Relaxed surfaces of NaCrP2S6 (P21/c)

Miller indices refer to the conventional cell with roughly a = 7.4 Å, b = 5.9 Å, c = 22.0 Å, beta = 109.3°. A slab's termination, or an adsorbate's site, needn't be the most stable one. Unless it was free, the lattice is the bulk crystal's, which may come from another functional.

A (101) slab (8 Cr, 8 Na, 16 P and 48 S atoms), relaxed in r2SCAN with the first 46 atoms held:
80
Lattice="5.9099 0 0 0 25.7545 0 0 0 30.8862" pbc="T T F"
P 4.472 1.842 11.781
S 3.427 12.213 11.868
S 3.429 0.069 12.255
S 0.475 10.752 12.589
S 0.472 24.364 12.975
P 1.517 8.98 13.062
S 3.49 9.286 13.378
S 5.296 17.874 13.453
Cr 1.468 0.761 13.55
S 3.482 22.885 13.613
P 4.389 2.83 13.744
S 5.208 4.621 13.733
Na 3.359 19.971 13.814
Na 2.551 5.784 14.051
S 0.702 21.134 14.132
P 1.521 22.925 14.12
S 2.428 2.87 14.252
Cr 4.442 24.994 14.315
S 0.614 7.88 14.412
S 2.42 16.468 14.487
P 4.393 16.774 14.803
S 5.438 1.391 14.889
S 5.435 15.002 15.276
S 2.48 25.685 15.61
S 2.483 13.542 15.997
P 1.438 23.913 16.083
S 5.375 24.219 16.4
S 3.569 7.053 16.475
S 5.383 12.063 16.635
Cr 1.487 15.693 16.572
Na 5.506 9.149 16.836
P 4.476 17.762 16.766
S 3.656 19.553 16.754
P 1.434 12.103 17.142
Na 0.404 20.716 17.072
S 2.253 10.312 17.153
Cr 4.423 14.172 17.336
S 0.527 17.803 17.273
S 2.341 22.813 17.433
S 0.535 5.646 17.508
P 4.472 5.952 17.824
S 3.427 16.324 17.911
S 3.429 4.18 18.298
S 0.475 14.863 18.632
S 0.472 2.72 19.018
P 1.517 13.091 19.105
S 5.237 13.802 7.359
S 2.399 12.365 8.463
P 4.366 12.776 8.723
S 5.41 10.963 9.256
S 2.498 9.403 9.936
S 3.628 2.874 10.365
Cr 1.495 11.555 10.506
S 5.388 7.984 10.56
P 4.474 13.674 10.75
Na 5.246 5.197 10.927
S 3.815 15.522 10.967
S 2.177 6.151 11.104
P 1.435 7.993 11.089
Cr 4.426 10.087 11.278
S 0.533 13.594 11.27
S 0.54 1.506 11.487
Na 0.931 16.177 11.588
Na 3.886 24.511 19.298
S 3.495 13.427 19.399
S 3.488 1.339 19.617
Cr 1.471 4.846 19.608
P 4.39 6.939 19.797
S 5.132 8.782 19.782
S 0.86 25.165 19.919
Na 2.291 9.736 19.959
P 1.519 1.259 20.136
S 2.434 6.948 20.326
Cr 4.45 3.378 20.38
S 0.673 12.059 20.521
S 5.453 5.53 20.951
S 2.455 3.969 21.631
P 1.411 2.157 22.163
S 5.354 2.568 22.423
S 2.282 1.131 23.527
